Relaxed structures from a DFT study of SiHCH3 adsorbed on Co/Si-terminated CoSi2(110)

They can include metastable forms and reference structures, such as a clean host or a free molecule. Learned potentials proposed many of the starting structures, and made any amorphous part.

A slab (CCo30H4Si61), relaxed in rev-vdW-DF2 with the first 54 atoms held:
96
Lattice="11.3475 0 0 -3.7825 10.6985 0 0 0 25" pbc="T T F"
Co 0 0 6
Si 6.935 0.446 6
Si 9.456 1.337 6
Co 5.043 1.783 6
Si 0.63 2.229 6
Si 3.152 3.12 6
Co -1.261 3.566 6
Si 5.674 4.012 6
Si 8.195 4.904 6
Co 3.783 5.349 6
Si -0.63 5.795 6
Si 1.891 6.687 6
Co -2.522 7.132 6
Si 4.413 7.578 6
Si 6.935 8.47 6
Co 2.522 8.915 6
Si -1.891 9.361 6
Si 0.63 10.253 6
Si 1.261 0.446 7.891
Co 8.195 0.892 7.891
Si 3.783 1.337 7.891
Si 6.304 2.229 7.891
Co 1.891 2.675 7.891
Si 8.826 3.12 7.891
Si 0 4.012 7.891
Co 6.935 4.458 7.891
Si 2.522 4.904 7.891
Si 5.043 5.795 7.891
Co 0.63 6.241 7.891
Si 7.565 6.687 7.891
Si -1.261 7.578 7.891
Co 5.674 8.024 7.891
Si 1.261 8.47 7.891
Si 3.782 9.361 7.891
Co -0.63 9.807 7.891
Si 6.304 10.253 7.891
Co 0 0 9.783
Si 6.935 0.446 9.783
Si 9.456 1.337 9.783
Co 5.043 1.783 9.783
Si 0.63 2.229 9.783
Si 3.152 3.12 9.783
Co -1.261 3.566 9.783
Si 5.674 4.012 9.783
Si 8.195 4.904 9.783
Co 3.783 5.349 9.783
Si -0.63 5.795 9.783
Si 1.891 6.687 9.783
Co -2.522 7.132 9.783
Si 4.413 7.578 9.783
Si 6.935 8.47 9.783
Co 2.522 8.915 9.783
Si -1.891 9.361 9.783
Si 0.63 10.253 9.783
Co 8.182 0.882 11.626
Co 1.902 2.676 11.639
Co 5.672 8.017 11.639
Si 1.245 0.449 11.691
Si 3.794 1.34 11.697
Si 6.288 2.218 11.694
Si 8.832 3.098 11.666
Si -0.003 4.008 11.682
Co 6.944 4.45 11.671
Si 2.521 4.907 11.689
Si 5.032 5.792 11.706
Co 0.614 6.247 11.686
Si 7.55 6.674 11.67
Si -1.282 7.585 11.686
Si 1.266 8.48 11.695
Si 3.767 9.355 11.707
Co -0.63 9.811 11.65
Si 6.301 10.261 11.678
Si 6.97 0.474 13.546
Si 0.614 2.232 13.51
Si 3.14 3.117 13.54
Co 10.083 3.546 13.528
Si 5.658 4 13.508
Si -0.765 5.8 13.498
Si 1.915 6.709 13.508
Si 4.426 7.608 13.542
Si -1.928 9.365 13.506
Si 0.618 10.243 13.535
Co 11.318 0.009 13.555
Si 9.41 1.324 13.555
Co 5.033 1.775 13.579
Si 8.152 4.798 13.637
Co 3.763 5.349 13.569
Co 8.715 7.189 13.563
Si 6.85 8.505 13.607
Co 2.511 8.928 13.581
Si 7.612 6.34 15.371
H 6.158 6.35 15.718
H -1.691 5.999 16.761
C 8.618 6.294 16.962
H 8.627 7.296 17.417
H 8.167 5.592 17.679

A slab (CCo30H4Si61), relaxed in rev-vdW-DF2 with the first 54 atoms held:
96
Lattice="11.3475 0 0 -3.7825 10.6985 0 0 0 25" pbc="T T F"
Co 0 0 6
Si 6.935 0.446 6
Si 9.456 1.337 6
Co 5.043 1.783 6
Si 0.63 2.229 6
Si 3.152 3.12 6
Co -1.261 3.566 6
Si 5.674 4.012 6
Si 8.195 4.904 6
Co 3.783 5.349 6
Si -0.63 5.795 6
Si 1.891 6.687 6
Co -2.522 7.132 6
Si 4.413 7.578 6
Si 6.935 8.47 6
Co 2.522 8.915 6
Si -1.891 9.361 6
Si 0.63 10.253 6
Si 1.261 0.446 7.891
Co 8.195 0.892 7.891
Si 3.783 1.337 7.891
Si 6.304 2.229 7.891
Co 1.891 2.675 7.891
Si 8.826 3.12 7.891
Si 0 4.012 7.891
Co 6.935 4.458 7.891
Si 2.522 4.904 7.891
Si 5.043 5.795 7.891
Co 0.63 6.241 7.891
Si 7.565 6.687 7.891
Si -1.261 7.578 7.891
Co 5.674 8.024 7.891
Si 1.261 8.47 7.891
Si 3.782 9.361 7.891
Co -0.63 9.807 7.891
Si 6.304 10.253 7.891
Co 0 0 9.783
Si 6.935 0.446 9.783
Si 9.456 1.337 9.783
Co 5.043 1.783 9.783
Si 0.63 2.229 9.783
Si 3.152 3.12 9.783
Co -1.261 3.566 9.783
Si 5.674 4.012 9.783
Si 8.195 4.904 9.783
Co 3.783 5.349 9.783
Si -0.63 5.795 9.783
Si 1.891 6.687 9.783
Co -2.522 7.132 9.783
Si 4.413 7.578 9.783
Si 6.935 8.47 9.783
Co 2.522 8.915 9.783
Si -1.891 9.361 9.783
Si 0.63 10.253 9.783
Co 1.876 2.67 11.648
Co 0.629 6.254 11.646
Co 5.662 8.03 11.631
Co -0.61 9.802 11.644
Si 1.26 0.429 11.688
Co 8.2 0.88 11.672
Si 3.779 1.351 11.659
Si 6.301 2.223 11.676
Si 8.841 3.118 11.695
Si -0.012 4.022 11.683
Co 6.944 4.461 11.67
Si 2.522 4.892 11.659
Si 5.026 5.802 11.685
Si 7.564 6.707 11.697
Si -1.28 7.58 11.698
Si 1.302 8.477 11.713
Si 3.758 9.346 11.72
Si 6.331 10.243 11.711
Si 6.904 0.441 13.523
Si 9.507 1.348 13.514
Co 5.03 1.765 13.541
Si 0.641 2.217 13.534
Si 3.151 3.122 13.534
Si 5.596 3.99 13.474
Si 8.231 4.927 13.509
Co 3.75 5.361 13.545
Si -0.615 5.846 13.549
Si -1.829 9.358 13.544
Co -1.241 3.586 13.573
Si 1.813 6.588 13.598
Co 8.804 7.155 13.58
Si 4.449 7.576 13.565
Si 6.873 8.436 13.572
Si 0.526 10.28 13.598
Co -3.748 10.667 13.584
Co 2.564 8.917 13.688
Si 0.86 8.329 15.03
H 2.508 8.889 15.287
C 0.415 8.176 16.847
H -0.628 7.848 16.953
H 1.074 7.439 17.328
H 0.538 9.15 17.343

A slab (CCo30H4Si61), relaxed in rev-vdW-DF2 with the first 54 atoms held:
96
Lattice="11.3475 0 0 -3.7825 10.6985 0 0 0 25" pbc="T T F"
Co 0 0 6
Si 6.935 0.446 6
Si 9.456 1.337 6
Co 5.043 1.783 6
Si 0.63 2.229 6
Si 3.152 3.12 6
Co -1.261 3.566 6
Si 5.674 4.012 6
Si 8.195 4.904 6
Co 3.783 5.349 6
Si -0.63 5.795 6
Si 1.891 6.687 6
Co -2.522 7.132 6
Si 4.413 7.578 6
Si 6.935 8.47 6
Co 2.522 8.915 6
Si -1.891 9.361 6
Si 0.63 10.253 6
Si 1.261 0.446 7.891
Co 8.195 0.892 7.891
Si 3.783 1.337 7.891
Si 6.304 2.229 7.891
Co 1.891 2.675 7.891
Si 8.826 3.12 7.891
Si 0 4.012 7.891
Co 6.935 4.458 7.891
Si 2.522 4.904 7.891
Si 5.043 5.795 7.891
Co 0.63 6.241 7.891
Si 7.565 6.687 7.891
Si -1.261 7.578 7.891
Co 5.674 8.024 7.891
Si 1.261 8.47 7.891
Si 3.782 9.361 7.891
Co -0.63 9.807 7.891
Si 6.304 10.253 7.891
Co 0 0 9.783
Si 6.935 0.446 9.783
Si 9.456 1.337 9.783
Co 5.043 1.783 9.783
Si 0.63 2.229 9.783
Si 3.152 3.12 9.783
Co -1.261 3.566 9.783
Si 5.674 4.012 9.783
Si 8.195 4.904 9.783
Co 3.783 5.349 9.783
Si -0.63 5.795 9.783
Si 1.891 6.687 9.783
Co -2.522 7.132 9.783
Si 4.413 7.578 9.783
Si 6.935 8.47 9.783
Co 2.522 8.915 9.783
Si -1.891 9.361 9.783
Si 0.63 10.253 9.783
Co 6.931 4.449 11.615
Co 5.665 8.014 11.618
Si 1.261 0.441 11.678
Co 8.21 0.899 11.669
Si 3.785 1.344 11.689
Si 6.296 2.227 11.698
Co 1.871 2.681 11.695
Si 8.833 3.122 11.71
Si -0.024 4.021 11.694
Si 2.534 4.911 11.697
Si 5.035 5.79 11.703
Co 0.637 6.245 11.661
Si 7.566 6.691 11.682
Si -1.272 7.578 11.688
Si 1.28 8.473 11.697
Si 3.776 9.359 11.69
Co -0.617 9.807 11.651
Si 6.31 10.232 11.668
Si 6.935 0.445 13.524
Si 0.507 2.23 13.51
Si 3.198 3.146 13.501
Si 5.712 4.041 13.546
Si 8.114 4.922 13.547
Si -0.652 5.801 13.514
Si 1.914 6.689 13.521
Si -1.917 9.353 13.507
Si 0.648 10.26 13.524
Co 7.569 10.678 13.52
Si 9.399 1.22 13.627
Co 5.041 1.79 13.569
Co 10.014 3.644 13.627
Co 3.791 5.362 13.576
Co 8.808 7.131 13.557
Si 4.467 7.609 13.554
Si 6.892 8.451 13.551
Co 2.53 8.914 13.574
Si 9.369 2.611 15.549
H 6.953 3.077 16.062
H 10.447 2.058 16.436
C 7.87 2.914 16.643
H 7.728 2.057 17.319
H 8.05 3.81 17.259

A slab (CCo30H4Si61), relaxed in rev-vdW-DF2 with the first 54 atoms held:
96
Lattice="11.3475 0 0 -3.7825 10.6985 0 0 0 25" pbc="T T F"
Co 0 0 6
Si 6.935 0.446 6
Si 9.456 1.337 6
Co 5.043 1.783 6
Si 0.63 2.229 6
Si 3.152 3.12 6
Co -1.261 3.566 6
Si 5.674 4.012 6
Si 8.195 4.904 6
Co 3.783 5.349 6
Si -0.63 5.795 6
Si 1.891 6.687 6
Co -2.522 7.132 6
Si 4.413 7.578 6
Si 6.935 8.47 6
Co 2.522 8.915 6
Si -1.891 9.361 6
Si 0.63 10.253 6
Si 1.261 0.446 7.891
Co 8.195 0.892 7.891
Si 3.783 1.337 7.891
Si 6.304 2.229 7.891
Co 1.891 2.675 7.891
Si 8.826 3.12 7.891
Si 0 4.012 7.891
Co 6.935 4.458 7.891
Si 2.522 4.904 7.891
Si 5.043 5.795 7.891
Co 0.63 6.241 7.891
Si 7.565 6.687 7.891
Si -1.261 7.578 7.891
Co 5.674 8.024 7.891
Si 1.261 8.47 7.891
Si 3.782 9.361 7.891
Co -0.63 9.807 7.891
Si 6.304 10.253 7.891
Co 0 0 9.783
Si 6.935 0.446 9.783
Si 9.456 1.337 9.783
Co 5.043 1.783 9.783
Si 0.63 2.229 9.783
Si 3.152 3.12 9.783
Co -1.261 3.566 9.783
Si 5.674 4.012 9.783
Si 8.195 4.904 9.783
Co 3.783 5.349 9.783
Si -0.63 5.795 9.783
Si 1.891 6.687 9.783
Co -2.522 7.132 9.783
Si 4.413 7.578 9.783
Si 6.935 8.47 9.783
Co 2.522 8.915 9.783
Si -1.891 9.361 9.783
Si 0.63 10.253 9.783
Co 8.215 0.886 11.644
Co 6.92 4.453 11.646
Co 5.674 8.036 11.646
Co -0.642 9.813 11.634
Si 1.237 0.432 11.72
Si 3.808 1.329 11.711
Si 6.304 2.214 11.687
Co 1.895 2.663 11.674
Si 8.822 3.134 11.659
Si -0.005 4.006 11.676
Si 2.537 4.902 11.695
Si 5.032 5.804 11.683
Co 0.639 6.244 11.671
Si 7.566 6.675 11.66
Si -1.278 7.585 11.685
Si 1.261 8.489 11.697
Si 3.765 9.362 11.697
Si 6.344 10.261 11.712
Si 6.992 0.442 13.542
Si 0.597 2.224 13.523
Si 3.202 3.133 13.513
Co 10.072 3.548 13.542
Si 5.686 4.002 13.534
Si 8.192 4.904 13.534
Si -0.709 5.771 13.474
Si 1.928 6.708 13.508
Co 8.794 7.142 13.546
Si 4.432 7.628 13.548
Si 9.349 1.364 13.599
Co 5.077 1.756 13.583
Co 3.803 5.37 13.573
Si 6.859 8.371 13.596
Co 2.503 8.934 13.58
Si -1.861 9.358 13.562
Si 0.577 10.222 13.569
Co 0.041 0.002 13.688
Si 5.899 10.109 15.027
H 7.546 10.672 15.287
C 5.456 9.955 16.845
H 4.422 9.602 16.951
H 9.338 0.236 17.335
H 6.133 9.237 17.331

A slab (CCo30H4Si61), relaxed in rev-vdW-DF2 with the first 54 atoms held:
96
Lattice="11.3475 0 0 -3.7825 10.6985 0 0 0 25" pbc="T T F"
Co 0 0 6
Si 6.935 0.446 6
Si 9.456 1.337 6
Co 5.043 1.783 6
Si 0.63 2.229 6
Si 3.152 3.12 6
Co -1.261 3.566 6
Si 5.674 4.012 6
Si 8.195 4.904 6
Co 3.783 5.349 6
Si -0.63 5.795 6
Si 1.891 6.687 6
Co -2.522 7.132 6
Si 4.413 7.578 6
Si 6.935 8.47 6
Co 2.522 8.915 6
Si -1.891 9.361 6
Si 0.63 10.253 6
Si 1.261 0.446 7.891
Co 8.195 0.892 7.891
Si 3.783 1.337 7.891
Si 6.304 2.229 7.891
Co 1.891 2.675 7.891
Si 8.826 3.12 7.891
Si 0 4.012 7.891
Co 6.935 4.458 7.891
Si 2.522 4.904 7.891
Si 5.043 5.795 7.891
Co 0.63 6.241 7.891
Si 7.565 6.687 7.891
Si -1.261 7.578 7.891
Co 5.674 8.024 7.891
Si 1.261 8.47 7.891
Si 3.782 9.361 7.891
Co -0.63 9.807 7.891
Si 6.304 10.253 7.891
Co 0 0 9.783
Si 6.935 0.446 9.783
Si 9.456 1.337 9.783
Co 5.043 1.783 9.783
Si 0.63 2.229 9.783
Si 3.152 3.12 9.783
Co -1.261 3.566 9.783
Si 5.674 4.012 9.783
Si 8.195 4.904 9.783
Co 3.783 5.349 9.783
Si -0.63 5.795 9.783
Si 1.891 6.687 9.783
Co -2.522 7.132 9.783
Si 4.413 7.578 9.783
Si 6.935 8.47 9.783
Co 2.522 8.915 9.783
Si -1.891 9.361 9.783
Si 0.63 10.253 9.783
Co 8.164 0.857 11.603
Co 1.934 2.7 11.615
Co 0.588 6.217 11.616
Co 5.704 8.059 11.601
Si 1.261 0.489 11.69
Si 3.783 1.338 11.675
Si 6.305 2.228 11.699
Si 8.816 3.077 11.707
Si 0.005 3.979 11.695
Co 6.935 4.457 11.698
Si 2.518 4.938 11.697
Si 5.052 5.837 11.711
Si 7.565 6.687 11.699
Si -1.264 7.575 11.679
Si 1.261 8.428 11.69
Si 3.771 9.324 11.7
Co -0.632 9.805 11.685
Si 6.314 10.29 11.699
Co 5.021 1.742 13.511
Si 5.534 4.05 13.55
Co -2.503 7.173 13.516
Si -1.995 9.432 13.53
Si 0.732 10.182 13.528
Co -0.044 0.198 13.576
Si 6.92 0.355 13.553
Si 9.226 1.232 13.601
Si 0.889 2.319 13.634
Si 3.161 3.218 13.592
Co -1.165 3.346 13.553
Si 8.339 4.858 13.55
Co 3.686 5.569 13.559
Si -0.64 5.696 13.59
Si 1.634 6.597 13.633
Si 4.641 7.685 13.599
Si 6.946 8.564 13.554
Co 2.564 8.72 13.578
Si 6.91 4.547 15.421
H 6.546 5.826 16.112
H 7.563 2.269 16.204
C 7.288 3.215 16.691
H 6.405 3.044 17.325
H 8.12 3.539 17.335
